Relaxed point defects in IrBiS (P213)

Each is one defect in a periodic cell, named by the atoms that it adds and removes. Nearby atoms may have rearranged, and its site needn't be the most stable one. Unless it was free, the lattice is the bulk crystal's, which may come from another functional.

One Bi vacancy (Bi15Ir16S16, charge +1), loosely relaxed in r2SCAN+rVV10:
47
Lattice="6.1613 -6.1613 -6.1613 6.1613 6.1613 -6.1613 6.1613 -6.1613 6.1613" pbc="T T T"
Bi 10.037 -2.265 -8.439
Bi 8.417 0.789 -6.973
Bi 8.438 -5.353 -6.95
S 6.891 -2.369 -6.878
S 13.051 -2.35 -6.897
Ir 12.192 -0.17 -6.335
Ir 15.265 -2.954 -6
Ir 9.1 -2.934 -5.984
Ir 9.087 3.206 -5.995
Bi 5.379 -3.905 -5.355
Bi 11.525 -3.896 -5.35
S 9.976 -0.739 -5.437
Bi 13.102 -6.983 -3.908
Bi 6.968 -6.948 -3.894
Bi 6.973 -0.813 -3.895
Bi 13.118 -0.829 -3.891
S 14.663 -3.795 -3.844
S 8.473 2.353 -3.788
S 8.648 -3.68 -3.677
Ir 15.503 -5.987 -3.255
Ir 9.364 0.272 -3.316
Ir 9.387 -5.993 -3.233
Ir 12.571 -3.294 -2.941
Ir 6.323 -3.246 -2.932
Ir 6.308 2.928 -2.938
S 5.43 -5.422 -2.38
S 11.596 -5.435 -2.353
S 5.424 0.73 -2.359
S 11.575 0.683 -2.376
Bi 10.063 -8.429 -2.27
Bi 3.881 -2.273 -2.276
Bi 8.438 -5.35 -0.813
Bi 8.442 0.8 -0.84
S 12.997 -2.369 -0.747
S 6.879 -2.349 -0.735
Ir 12.178 -0.165 -0.169
Ir 6.005 -0.145 -0.171
Ir 12.174 -6.332 -0.142
Ir 9.046 -2.953 0.253
S 9.959 -6.9 0.723
S 9.948 -0.754 0.657
S 3.787 -0.735 0.731
Bi 5.355 -3.917 0.784
Bi 11.505 -3.896 0.809
S 8.537 -3.847 2.335
Ir 9.365 -6 2.918
Ir 6.319 -3.261 3.2

One Bi vacancy (Bi15Ir16S16, charge +3), loosely relaxed in r2SCAN+rVV10:
47
Lattice="6.1613 -6.1613 -6.1613 6.1613 6.1613 -6.1613 6.1613 -6.1613 6.1613" pbc="T T T"
Bi 13.112 -0.803 -10.061
Bi 10.04 -2.267 -8.411
Bi 8.412 0.798 -6.969
S 6.884 -2.357 -6.879
S 13.051 -2.35 -6.891
Ir 12.188 -0.18 -6.336
Ir 15.251 -2.931 -5.997
Ir 9.087 3.213 -5.971
Ir 9.071 -2.956 -5.897
S 9.985 -0.741 -5.452
S 9.971 -6.88 -5.438
Bi 11.542 -3.91 -5.343
Bi 13.13 -6.99 -3.929
S 8.426 -3.887 -3.89
Bi 6.978 -0.779 -3.9
Bi 13.118 -0.835 -3.888
S 14.676 -3.805 -3.838
S 8.482 2.369 -3.779
Ir 9.376 0.292 -3.317
Ir 15.522 -5.983 -3.244
Ir 9.409 -5.866 -3.222
Ir 6.417 -3.256 -2.949
Ir 12.592 -3.311 -2.926
Ir 6.313 2.925 -2.93
S 5.438 -5.423 -2.366
S 5.422 0.739 -2.37
S 11.583 0.697 -2.379
Bi 10.063 -8.403 -2.27
S 11.614 -5.451 -2.342
Bi 3.904 -2.283 -2.265
Bi 8.431 -5.333 -0.774
Bi 2.276 0.78 -0.819
Bi 8.445 0.813 -0.838
S 13.005 -2.373 -0.745
S 6.87 -2.345 -0.734
Ir 12.158 -6.336 -0.15
Ir 6.01 -0.151 -0.192
Ir 12.177 -0.165 -0.172
Ir 9.038 -2.933 0.294
S 9.96 -6.894 0.725
S 9.952 -0.742 0.667
Bi 11.508 -10.06 0.779
Bi 5.351 -3.924 0.796
Bi 11.503 -3.891 0.813
S 8.535 -3.851 2.357
Ir 9.381 -6.007 2.915
Ir 6.326 -3.25 3.204

One Bi vacancy (Bi15Ir16S16, charge -1, atomic moments summing to 1.6 μB), loosely relaxed in r2SCAN+rVV10:
47
Lattice="6.1613 -6.1613 -6.1613 6.1613 6.1613 -6.1613 6.1613 -6.1613 6.1613" pbc="T T T"
Bi 10.023 -2.29 -8.444
Bi 8.44 -5.351 -6.953
Bi 8.434 0.792 -6.986
S 6.886 -2.367 -6.87
S 13.045 -2.356 -6.891
Ir 12.211 -0.151 -6.332
Ir 9.105 -2.936 -5.997
Ir 9.097 3.206 -6.008
Bi 5.377 -3.898 -5.35
S 9.978 -0.735 -5.438
Bi 11.517 -3.881 -5.332
Bi 6.964 -6.961 -3.893
Bi 13.101 -6.979 -3.886
Bi 6.975 -0.818 -3.89
Bi 13.096 -0.836 -3.889
S 14.681 -3.82 -3.829
S 8.474 2.345 -3.794
S 8.627 -3.717 -3.702
Ir 15.531 -6.023 -3.257
Ir 9.371 0.246 -3.299
Ir 9.378 -6.017 -3.235
Ir 6.296 2.918 -2.951
Ir 12.532 -3.273 -2.938
Ir 6.317 -3.243 -2.93
S 5.439 -5.432 -2.38
S 11.585 -5.406 -2.355
S 5.414 0.719 -2.363
S 11.571 0.687 -2.367
Bi 10.047 -8.43 -2.273
Bi 3.886 -2.29 -2.29
Bi 8.458 -5.314 -0.825
S 13.012 -2.36 -0.757
Bi 8.447 0.797 -0.826
S 6.907 -2.341 -0.73
Ir 12.184 -0.158 -0.157
Ir 6.014 -0.14 -0.154
Ir 12.187 -6.316 -0.138
Ir 9.114 -9.112 0.149
Ir 9.063 -2.924 0.202
S 9.951 -6.887 0.716
S 9.953 -0.762 0.658
S 3.795 -0.738 0.723
Bi 5.374 -3.897 0.795
Bi 11.493 -3.881 0.771
S 8.512 -3.834 2.359
Ir 9.352 -6.024 2.94
Ir 6.291 -3.253 3.232

One Bi vacancy (Bi15Ir16S16, charge -3, atomic moments summing to 1.7 μB), loosely relaxed in r2SCAN+rVV10:
47
Lattice="6.1613 -6.1613 -6.1613 6.1613 6.1613 -6.1613 6.1613 -6.1613 6.1613" pbc="T T T"
Bi 10.025 -2.297 -8.447
Bi 8.436 -5.348 -6.963
Bi 8.453 0.793 -6.968
S 6.883 -2.363 -6.871
S 13.043 -2.366 -6.89
Ir 12.212 -0.154 -6.32
Ir 9.111 -2.936 -6.016
Bi 5.374 -3.905 -5.358
S 9.979 -0.751 -5.404
Bi 11.516 -3.879 -5.313
Bi 6.967 -6.954 -3.896
Bi 13.087 -6.953 -3.861
Bi 7.013 -0.825 -3.874
Bi 13.076 -0.844 -3.871
S 14.691 -3.834 -3.833
S 8.493 2.366 -3.823
S 8.614 -3.717 -3.709
Ir 9.398 0.196 -3.284
Ir 9.375 -6.016 -3.232
Ir 15.54 -6.034 -3.245
Ir 6.29 2.948 -2.964
Ir 12.505 -3.266 -2.919
Ir 6.298 -3.232 -2.94
S 5.437 -5.434 -2.372
S 5.438 0.721 -2.381
S 11.556 0.68 -2.372
Bi 10.026 -8.431 -2.287
S 11.566 -5.365 -2.333
Bi 3.877 -2.288 -2.306
Bi 8.454 -5.316 -0.824
S 13.008 -2.361 -0.766
Bi 8.464 0.765 -0.843
S 6.906 -2.346 -0.724
Ir 12.184 -0.163 -0.159
Ir 12.193 -6.316 -0.131
Ir 6.027 -0.137 -0.14
Ir 9.121 -9.121 0.134
Ir 2.936 -2.926 0.13
Ir 9.082 -2.925 0.172
S 9.951 -6.896 0.711
S 9.962 -0.768 0.685
S 3.794 -0.726 0.719
Bi 5.358 -3.901 0.799
Bi 11.5 -3.879 0.765
S 8.503 -3.823 2.359
Ir 9.343 -6.025 2.933
Ir 6.276 -3.241 3.229

One Bi vacancy (Bi15Ir16S16, charge -5), loosely relaxed in r2SCAN+rVV10:
47
Lattice="6.1613 -6.1613 -6.1613 6.1613 6.1613 -6.1613 6.1613 -6.1613 6.1613" pbc="T T T"
Bi 10.014 -2.303 -8.444
Bi 8.435 -5.347 -6.959
Bi 8.458 0.794 -6.975
S 6.883 -2.358 -6.875
S 13.04 -2.361 -6.894
Ir 12.219 -0.14 -6.309
Ir 9.122 -2.935 -6.018
Bi 5.376 -3.911 -5.361
S 9.985 -0.756 -5.378
Bi 11.525 -3.875 -5.295
Bi 6.965 -6.959 -3.899
Bi 13.1 -6.967 -3.866
S 14.726 -3.853 -3.861
Bi 13.067 -0.864 -3.861
Bi 7.026 -0.825 -3.873
S 8.473 2.4 -3.837
S 8.606 -3.726 -3.716
Ir 15.557 -6.043 -3.258
Ir 9.394 0.241 -3.316
Ir 9.369 -6.012 -3.225
Ir 6.268 2.948 -2.973
Ir 12.569 -3.304 -2.911
Ir 6.293 -3.231 -2.946
S 5.438 -5.437 -2.37
S 5.443 0.719 -2.387
S 11.532 0.665 -2.378
Bi 10.02 -8.423 -2.297
S 11.567 -5.352 -2.328
Bi 3.882 -2.303 -2.306
Bi 8.471 0.757 -0.863
Bi 8.46 -5.279 -0.814
S 13.007 -2.36 -0.791
S 6.951 -2.328 -0.731
Ir 12.182 -0.17 -0.163
Ir 12.189 -6.306 -0.126
Ir 6.036 -0.127 -0.142
Ir 9.131 -9.125 0.117
Ir 2.928 -2.914 0.13
Ir 9.028 -2.909 0.264
S 9.942 -6.901 0.713
Bi 11.468 -3.861 0.741
S 9.959 -0.794 0.659
S 3.796 -0.726 0.723
Bi 5.361 -3.878 0.793
S 8.478 -3.856 2.405
Ir 9.335 -6.049 2.952
Ir 6.264 -3.255 3.243

One Bi vacancy (Bi15Ir16S16, charge +2, atomic moments summing to 0.8 μB), loosely relaxed in r2SCAN+rVV10:
47
Lattice="6.1613 -6.1613 -6.1613 6.1613 6.1613 -6.1613 6.1613 -6.1613 6.1613" pbc="T T T"
Bi 10.044 -2.261 -8.424
Bi 8.413 0.796 -6.974
S 6.885 -2.362 -6.885
S 13.056 -2.35 -6.889
Ir 12.188 -0.177 -6.335
Ir 15.262 -2.942 -6.001
Ir 9.089 3.21 -5.985
Ir 9.092 -2.949 -5.944
S 9.979 -0.734 -5.438
Bi 11.54 -3.903 -5.344
Bi 6.958 -6.957 -3.89
Bi 13.119 -6.984 -3.916
S 8.467 -3.842 -3.853
Bi 6.979 -0.789 -3.898
Bi 13.119 -0.833 -3.888
S 14.676 -3.802 -3.84
S 8.481 2.366 -3.785
Ir 15.515 -5.982 -3.252
Ir 9.377 0.287 -3.316
Ir 9.392 -5.929 -3.221
Ir 12.59 -3.306 -2.932
Ir 6.363 -3.244 -2.945
Ir 6.312 2.926 -2.928
S 5.434 -5.421 -2.372
S 5.427 0.734 -2.362
S 11.583 0.69 -2.375
Bi 10.062 -8.413 -2.269
S 11.606 -5.436 -2.349
Bi 3.894 -2.273 -2.266
Bi 8.433 -5.338 -0.785
Bi 2.278 0.79 -0.804
Bi 8.446 0.803 -0.838
S 12.998 -2.367 -0.744
S 6.886 -2.346 -0.727
Ir 12.181 -0.163 -0.166
Ir 6.009 -0.15 -0.178
Ir 12.165 -6.332 -0.148
Ir 9.039 -2.94 0.286
S 9.96 -6.894 0.725
S 3.802 -0.729 0.728
S 9.957 -0.748 0.661
Bi 11.528 -10.063 0.791
Bi 5.353 -3.922 0.786
Bi 11.504 -3.891 0.815
S 8.532 -3.849 2.358
Ir 9.376 -6.003 2.916
Ir 6.317 -3.252 3.2

One Bi vacancy (Bi15Ir16S16, charge -2, atomic moments summing to 0.8 μB), loosely relaxed in r2SCAN+rVV10:
47
Lattice="6.1613 -6.1613 -6.1613 6.1613 6.1613 -6.1613 6.1613 -6.1613 6.1613" pbc="T T T"
Bi 10.029 -2.299 -8.447
Bi 8.439 -5.349 -6.958
Bi 8.451 0.796 -6.961
S 6.884 -2.366 -6.874
S 13.045 -2.359 -6.889
Ir 12.208 -0.152 -6.325
Ir 9.104 -2.936 -6.013
S 9.955 -6.886 -5.435
Bi 5.375 -3.9 -5.354
S 9.979 -0.747 -5.417
Bi 11.512 -3.881 -5.332
Bi 6.965 -6.959 -3.896
Bi 13.098 -6.971 -3.881
Bi 7.001 -0.828 -3.88
Bi 13.09 -0.831 -3.88
S 14.678 -3.824 -3.824
S 8.495 2.354 -3.81
S 8.614 -3.715 -3.709
Ir 9.386 0.196 -3.28
Ir 9.373 -6.013 -3.228
Ir 15.527 -6.032 -3.24
Ir 6.298 2.939 -2.957
Ir 12.496 -3.261 -2.933
Ir 6.298 -3.235 -2.936
S 5.439 -5.437 -2.375
S 11.583 -5.4 -2.352
S 5.437 0.717 -2.38
S 11.562 0.691 -2.374
Bi 10.027 -8.432 -2.284
Bi 3.878 -2.286 -2.296
Bi 8.456 -5.317 -0.819
S 13.013 -2.356 -0.757
Bi 8.456 0.777 -0.836
S 6.907 -2.345 -0.728
Ir 12.184 -0.157 -0.162
Ir 12.194 -6.32 -0.136
Ir 6.019 -0.139 -0.147
Ir 9.116 -9.117 0.142
Ir 2.937 -2.928 0.137
Ir 9.082 -2.928 0.185
S 9.954 -6.892 0.717
S 9.958 -0.762 0.679
Bi 5.359 -3.897 0.793
Bi 11.505 -3.883 0.77
S 8.509 -3.825 2.356
Ir 9.351 -6.021 2.936
Ir 6.277 -3.242 3.226

One Bi vacancy (Bi15Ir16S16, charge -4, atomic moments summing to 0.8 μB), loosely relaxed in r2SCAN+rVV10:
47
Lattice="6.1613 -6.1613 -6.1613 6.1613 6.1613 -6.1613 6.1613 -6.1613 6.1613" pbc="T T T"
Bi 10.02 -2.302 -8.452
Bi 8.438 -5.348 -6.958
Bi 8.463 0.784 -6.959
S 6.88 -2.368 -6.87
S 13.039 -2.36 -6.896
Ir 12.22 -0.147 -6.324
Ir 15.27 -2.96 -6.027
Ir 9.115 -2.933 -6.022
Bi 5.367 -3.91 -5.358
S 9.992 -0.761 -5.387
Bi 11.514 -3.884 -5.324
Bi 6.962 -6.951 -3.898
Bi 13.104 -6.981 -3.878
Bi 7.025 -0.825 -3.873
Bi 13.08 -0.838 -3.875
S 14.686 -3.837 -3.833
S 8.482 2.383 -3.827
S 8.614 -3.719 -3.716
Ir 15.538 -6.035 -3.252
Ir 9.401 0.228 -3.309
Ir 9.374 -6.012 -3.23
Ir 6.283 2.947 -2.975
Ir 12.495 -3.262 -2.925
Ir 6.295 -3.232 -2.946
S 5.433 -5.433 -2.37
S 5.442 0.721 -2.387
S 11.545 0.671 -2.379
Bi 10.019 -8.428 -2.286
S 11.58 -5.38 -2.337
Bi 3.884 -2.296 -2.3
Bi 8.473 0.762 -0.858
Bi 8.464 -5.276 -0.814
S 13.023 -2.352 -0.773
S 6.949 -2.338 -0.729
Ir 12.183 -0.166 -0.167
Ir 12.194 -6.317 -0.126
Ir 6.035 -0.135 -0.144
Ir 2.937 -2.923 0.135
Ir 9.048 -2.908 0.258
S 9.944 -6.896 0.714
Bi 11.479 -3.868 0.743
S 9.958 -0.786 0.657
S 3.798 -0.728 0.723
Bi 5.365 -3.889 0.795
S 8.485 -3.85 2.397
Ir 9.343 -6.04 2.952
Ir 6.265 -3.256 3.243

One Ir vacancy (Bi16Ir15S16, charge +1), loosely relaxed in r2SCAN+rVV10:
47
Lattice="6.1613 -6.1613 -6.1613 6.1613 6.1613 -6.1613 6.1613 -6.1613 6.1613" pbc="T T T"
S 11.576 0.727 -8.518
Bi 10.023 -2.281 -8.441
S 13.062 -2.36 -6.9
Bi 8.437 0.786 -6.94
S 6.989 3.775 -6.893
Ir 12.206 -0.171 -6.334
Ir 9.077 -2.952 -6.011
S 16.08 -6.894 -5.366
Bi 5.407 -3.998 -5.38
Bi 11.518 -3.877 -5.352
S 9.99 -0.753 -5.447
Bi 6.933 -6.927 -3.937
Bi 13.101 -6.941 -3.893
Bi 6.957 -0.818 -3.873
Bi 13.092 -0.797 -3.874
S 8.534 -3.779 -3.791
S 14.674 -3.815 -3.815
S 8.518 2.352 -3.819
Ir 9.358 -6.005 -3.264
Ir 15.501 -6.001 -3.209
Ir 9.389 0.162 -3.246
Ir 6.291 2.953 -2.966
Ir 6.308 -3.27 -2.943
Ir 12.467 -3.232 -2.919
S 5.42 0.74 -2.374
Bi 10.027 -8.433 -2.29
S 11.588 -5.428 -2.346
Bi 3.886 -2.296 -2.3
Bi 10.067 -2.237 -2.259
Bi 8.459 -5.354 -0.815
Bi 2.258 0.776 -0.8
Bi 8.457 0.78 -0.804
S 13.025 -8.533 -0.727
S 6.888 -2.338 -0.733
Ir 6.005 -0.127 -0.162
Ir 12.178 -6.324 -0.128
Ir 9.128 -9.124 0.142
Ir 2.975 -2.957 0.146
Ir 9.104 -2.92 0.155
S 9.96 -6.915 0.729
S 3.808 -0.763 0.715
Bi 5.388 -3.898 0.781
Bi 11.538 -3.853 0.767
S 8.509 -3.809 2.35
Ir 9.353 -6.016 2.938
Ir 6.301 -3.204 3.196
S 5.441 -5.346 3.759

One Ir vacancy (Bi16Ir15S16, charge +3), relaxed in r2SCAN+rVV10:
47
Lattice="6.1613 -6.1613 -6.1613 6.1613 6.1613 -6.1613 6.1613 -6.1613 6.1613" pbc="T T T"
Bi 13.098 -0.797 -10.072
Ir 9.372 0.173 -9.369
S 11.563 0.732 -8.507
Bi 10.033 -2.289 -8.434
S 13.054 -2.357 -6.892
Bi 8.427 0.762 -6.929
S 7.031 3.703 -6.915
Ir 12.205 -0.176 -6.358
Ir 9.05 -2.934 -5.998
Ir 15.263 -2.948 -6.015
Bi 11.51 -3.883 -5.355
S 10.001 -0.761 -5.447
S 16.054 -6.879 -5.333
Bi 13.097 -6.941 -3.888
Bi 6.954 -0.813 -3.885
Bi 13.106 -0.796 -3.882
S 8.53 -3.79 -3.802
S 14.668 -3.806 -3.815
S 8.525 2.346 -3.816
Ir 9.368 -5.993 -3.273
Ir 9.392 0.172 -3.246
Ir 6.34 -3.293 -2.954
Ir 6.306 2.93 -2.963
Ir 12.471 -3.239 -2.919
S 11.576 -5.426 -2.352
S 5.413 0.734 -2.373
Bi 10.025 -8.43 -2.288
Bi 3.901 -2.29 -2.302
Bi 10.072 -2.229 -2.256
Bi 8.457 -5.344 -0.818
Bi 2.234 0.76 -0.801
Bi 8.439 0.792 -0.81
S 13.036 -8.526 -0.73
S 6.884 -2.327 -0.734
Ir 12.163 -6.328 -0.15
Ir 6 -0.144 -0.178
Ir 2.976 -2.942 0.156
Ir 9.119 -2.898 0.171
S 9.951 -6.909 0.719
S 3.836 -0.769 0.717
Bi 11.515 -10.092 0.779
Bi 5.401 -3.908 0.78
Bi 11.534 -3.857 0.779
S 8.516 -3.805 2.359
Ir 9.367 -6.003 2.948
Ir 6.302 -3.21 3.204
S 5.441 -5.342 3.729

One Ir vacancy (Bi16Ir15S16, charge -1, atomic moments summing to 1.7 μB), relaxed in r2SCAN+rVV10:
47
Lattice="6.1613 -6.1613 -6.1613 6.1613 6.1613 -6.1613 6.1613 -6.1613 6.1613" pbc="T T T"
Bi 13.088 -0.781 -10.16
Ir 12.464 -3.202 -9.118
S 11.603 0.716 -8.53
Bi 10.037 -2.277 -8.434
S 13.053 -2.352 -6.904
Bi 8.445 0.798 -6.942
S 6.971 3.776 -6.9
Ir 12.206 -0.155 -6.318
Ir 9.103 -2.949 -6.011
S 16.076 -6.907 -5.369
Bi 5.393 -4.035 -5.389
Bi 11.524 -3.883 -5.371
S 9.984 -0.727 -5.44
Bi 13.102 -6.945 -3.888
Bi 6.945 -0.818 -3.882
Bi 13.096 -0.784 -3.863
S 8.528 -3.804 -3.8
S 14.682 -3.809 -3.808
S 8.525 2.351 -3.808
Ir 9.35 -6.021 -3.241
Ir 15.497 -6.009 -3.204
Ir 9.366 0.149 -3.234
Ir 6.295 -3.245 -2.959
Ir 12.462 -3.229 -2.939
S 11.594 -5.425 -2.353
S 5.424 0.732 -2.364
Bi 10.035 -8.433 -2.285
Bi 3.887 -2.285 -2.295
Bi 10.053 -2.259 -2.265
Bi 8.454 -5.366 -0.812
Bi 2.186 0.79 -0.796
Bi 8.472 0.784 -0.786
S 13.023 -8.535 -0.709
S 6.889 -2.341 -0.733
Ir 6.028 -0.131 -0.157
Ir 12.189 -6.307 -0.138
Ir 2.978 -2.962 0.144
Ir 9.141 -9.113 0.153
Ir 9.102 -2.94 0.152
S 9.969 -6.905 0.723
S 3.796 -0.727 0.7
Bi 5.393 -3.888 0.785
Bi 11.546 -3.851 0.771
S 8.523 -3.81 2.361
Ir 9.364 -6.01 2.954
Ir 6.304 -3.204 3.192
S 5.427 -5.361 3.755

One Ir vacancy (Bi16Ir15S16, charge -3), relaxed in r2SCAN+rVV10:
47
Lattice="6.1613 -6.1613 -6.1613 6.1613 6.1613 -6.1613 6.1613 -6.1613 6.1613" pbc="T T T"
Bi 13.085 -0.797 -10.224
Ir 12.475 -3.189 -9.099
Bi 10.051 -2.27 -8.428
Bi 14.645 -5.375 -6.941
S 6.86 -2.376 -6.854
S 13.047 -2.337 -6.904
Bi 8.454 0.8 -6.943
S 6.953 3.765 -6.911
Ir 12.205 -0.134 -6.297
Ir 9.127 -2.965 -6.024
S 16.071 -6.918 -5.372
Bi 11.53 -3.883 -5.389
S 9.974 -0.714 -5.437
Bi 5.393 2.31 -5.376
Bi 13.111 -6.945 -3.881
Bi 6.934 -0.818 -3.885
S 8.514 -3.827 -3.817
S 14.693 -3.801 -3.802
S 8.525 2.357 -3.793
Ir 9.35 -6.027 -3.224
Ir 15.501 -6.011 -3.201
Ir 9.351 0.146 -3.235
Ir 3.216 0.168 -3.196
Ir 6.277 -3.225 -2.968
Ir 12.46 -3.231 -2.959
S 5.469 -5.455 -2.375
S 11.606 -5.422 -2.356
S 5.425 0.724 -2.353
Bi 10.037 -8.428 -2.276
Bi 3.885 -2.267 -2.285
Bi 10.038 -2.276 -2.282
Bi 8.454 -5.38 -0.809
Bi 2.108 0.794 -0.796
S 6.892 -2.34 -0.728
Ir 6.046 -0.134 -0.151
Ir 12.199 -6.293 -0.141
Ir 2.975 -2.972 0.143
Ir 9.106 -2.954 0.147
Ir 9.155 -9.11 0.162
S 9.981 -6.907 0.716
S 3.786 -0.701 0.691
Bi 11.542 -10.24 0.765
Bi 5.393 -3.875 0.79
Bi 6.94 -6.937 2.31
S 8.535 -3.807 2.371
Ir 6.305 -3.203 3.194
S 5.411 -5.374 3.748

One Ir vacancy (Bi16Ir15S16, charge +2, atomic moments summing to 0.8 μB), relaxed in r2SCAN+rVV10:
47
Lattice="6.1613 -6.1613 -6.1613 6.1613 6.1613 -6.1613 6.1613 -6.1613 6.1613" pbc="T T T"
Bi 13.09 -0.775 -10.091
S 11.572 0.734 -8.504
Bi 10.027 -2.284 -8.433
S 13.058 -2.358 -6.898
Bi 8.434 0.77 -6.935
S 7.013 3.74 -6.909
Ir 12.206 -0.174 -6.342
Ir 9.061 -2.941 -6.001
Bi 11.513 -3.882 -5.358
S 9.997 -0.758 -5.443
S 16.044 -6.896 -5.348
Bi 13.1 -6.941 -3.887
Bi 6.954 -0.815 -3.881
Bi 13.106 -0.792 -3.879
S 8.53 -3.787 -3.792
S 14.671 -3.809 -3.812
S 8.521 2.352 -3.819
Ir 9.361 -6.004 -3.267
Ir 15.525 -5.995 -3.212
Ir 9.387 0.167 -3.245
Ir 6.297 2.947 -2.966
Ir 6.32 -3.277 -2.948
Ir 12.466 -3.23 -2.925
S 11.585 -5.424 -2.353
S 5.421 0.736 -2.373
Bi 10.027 -8.436 -2.286
Bi 3.892 -2.288 -2.302
Bi 10.068 -2.235 -2.258
Bi 8.459 -5.349 -0.814
Bi 2.256 0.767 -0.809
Bi 8.445 0.792 -0.804
S 13.027 -8.535 -0.724
S 6.885 -2.335 -0.735
Ir 6 -0.139 -0.167
Ir 12.174 -6.327 -0.142
Ir 9.114 -9.112 0.147
Ir 2.977 -2.952 0.147
Ir 9.11 -2.912 0.16
S 9.962 -6.908 0.721
S 3.819 -0.77 0.719
Bi 11.538 -10.135 0.782
Bi 5.397 -3.904 0.783
Bi 11.54 -3.855 0.771
S 8.515 -3.805 2.355
Ir 9.366 -6.006 2.937
Ir 6.303 -3.207 3.204
S 5.443 -5.346 3.745

One Ir vacancy (Bi16Ir15S16, charge -2, atomic moments summing to 0.9 μB), relaxed in r2SCAN+rVV10:
47
Lattice="6.1613 -6.1613 -6.1613 6.1613 6.1613 -6.1613 6.1613 -6.1613 6.1613" pbc="T T T"
Bi 13.095 -0.799 -10.218
Ir 12.472 -3.195 -9.099
Bi 10.045 -2.27 -8.434
Bi 14.632 -5.375 -6.945
S 13.046 -2.342 -6.906
Bi 8.453 0.799 -6.943
S 6.971 3.773 -6.922
Ir 12.204 -0.147 -6.307
Ir 9.099 -2.961 -6.018
S 16.075 -6.905 -5.373
Bi 11.526 -3.878 -5.379
S 9.98 -0.732 -5.442
Bi 5.395 2.32 -5.376
Bi 13.103 -6.941 -3.881
Bi 6.938 -0.816 -3.885
Bi 13.094 -0.782 -3.863
S 8.514 -3.819 -3.8
S 14.69 -3.807 -3.803
S 8.521 2.351 -3.794
Ir 9.355 -6.028 -3.224
Ir 15.498 -6.011 -3.205
Ir 9.354 0.141 -3.235
Ir 6.285 -3.231 -2.967
Ir 12.467 -3.225 -2.951
S 5.466 -5.461 -2.384
S 11.605 -5.416 -2.351
S 5.419 0.725 -2.36
Bi 10.031 -8.433 -2.273
Bi 3.888 -2.281 -2.288
Bi 10.048 -2.269 -2.274
Bi 8.452 -5.372 -0.808
Bi 2.169 0.786 -0.794
S 13.013 -8.524 -0.703
S 6.888 -2.339 -0.731
Ir 6.022 -0.133 -0.151
Ir 12.195 -6.288 -0.136
Ir 2.978 -2.962 0.149
Ir 9.113 -2.943 0.149
Ir 9.149 -9.111 0.166
S 9.976 -6.903 0.725
S 3.791 -0.725 0.714
Bi 11.551 -10.216 0.753
Bi 5.395 -3.884 0.786
S 8.527 -3.804 2.368
Ir 9.359 -6.006 2.959
Ir 6.301 -3.201 3.193
S 5.423 -5.373 3.747

One S vacancy (Bi16Ir16S15, charge -2), relaxed in r2SCAN+rVV10:
47
Lattice="6.1613 -6.1613 -6.1613 6.1613 6.1613 -6.1613 6.1613 -6.1613 6.1613" pbc="T T T"
Ir 12.468 -3.198 -9.107
Bi 10.054 -2.276 -8.473
Bi 8.452 0.813 -6.964
Bi 8.458 -5.32 -6.928
S 13.055 -2.356 -6.873
S 6.898 -2.34 -6.868
Ir 12.207 -0.146 -6.304
Ir 9.136 -2.867 -6.048
S 9.983 -6.882 -5.431
S 9.98 -0.713 -5.441
Bi 5.41 -3.889 -5.32
Bi 11.491 -3.902 -5.332
Bi 13.13 -6.978 -3.878
Bi 7.006 -6.918 -3.881
Bi 6.982 -0.84 -3.888
Bi 13.09 -0.822 -3.858
S 14.703 -3.813 -3.81
S 8.504 2.379 -3.819
Ir 9.462 -6.085 -3.233
Ir 15.55 -6.016 -3.235
Ir 9.384 0.151 -3.243
Ir 12.442 -3.25 -2.919
Ir 6.261 -3.215 -2.856
Bi 9.741 -2.533 -2.587
S 11.612 -5.443 -2.351
S 5.454 0.733 -2.367
Bi 10.051 -8.476 -2.254
S 5.439 -5.419 -2.335
Bi 3.851 -2.259 -2.278
S 11.568 0.702 -2.344
Bi 8.45 -5.327 -0.865
Bi 8.471 0.773 -0.816
S 6.874 -2.344 -0.7
S 13.027 -2.342 -0.739
Ir 12.195 -6.303 -0.139
Ir 6.04 -0.147 -0.14
Ir 12.209 -0.135 -0.14
Ir 2.95 -2.927 0.142
Ir 9.112 -2.914 0.143
Ir 9.125 -9.122 0.153
S 9.964 -6.883 0.72
S 9.985 -0.748 0.701
Bi 5.37 -3.894 0.816
Bi 11.518 -3.867 0.782
S 8.528 -3.831 2.366
Ir 9.358 -6.011 2.939
Ir 6.294 -3.247 3.241

One S vacancy (Bi16Ir16S15, charge -1, atomic moments summing to 0.8 μB), loosely relaxed in r2SCAN+rVV10:
47
Lattice="6.1613 -6.1613 -6.1613 6.1613 6.1613 -6.1613 6.1613 -6.1613 6.1613" pbc="T T T"
Ir 12.463 -3.21 -9.103
Bi 10.053 -2.276 -8.47
Bi 8.453 0.812 -6.964
Bi 8.455 -5.316 -6.926
S 6.899 -2.337 -6.872
S 13.057 -2.346 -6.876
Ir 12.206 -0.138 -6.303
Ir 9.139 -2.86 -6.034
S 9.987 -0.709 -5.451
S 9.984 -6.884 -5.429
Bi 11.506 -3.89 -5.352
Bi 5.409 -3.887 -5.316
Bi 13.132 -6.978 -3.88
Bi 7.01 -6.924 -3.881
Bi 6.968 -0.831 -3.879
Bi 13.096 -0.819 -3.862
S 14.699 -3.808 -3.81
S 8.498 2.372 -3.819
Ir 9.469 -6.067 -3.224
Ir 15.548 -6.015 -3.234
Ir 9.374 0.142 -3.248
Ir 12.44 -3.256 -2.938
Ir 6.269 -3.211 -2.848
Bi 9.743 -2.535 -2.588
S 5.452 0.737 -2.358
Bi 10.053 -8.478 -2.262
S 11.623 -5.451 -2.349
S 5.439 -5.421 -2.337
Bi 3.847 -2.261 -2.274
S 11.569 0.698 -2.347
Bi 8.458 -5.35 -0.847
Bi 8.467 0.778 -0.818
S 6.866 -2.339 -0.696
S 13.018 -2.343 -0.744
Ir 12.201 -6.303 -0.139
Ir 6.039 -0.142 -0.137
Ir 12.204 -0.138 -0.137
Ir 2.944 -2.932 0.147
Ir 9.094 -2.94 0.142
Ir 9.124 -9.117 0.152
S 9.974 -6.888 0.723
S 9.977 -0.753 0.691
Bi 5.367 -3.889 0.816
Bi 11.519 -3.871 0.78
S 8.525 -3.823 2.363
Ir 9.368 -6.003 2.94
Ir 6.302 -3.246 3.237
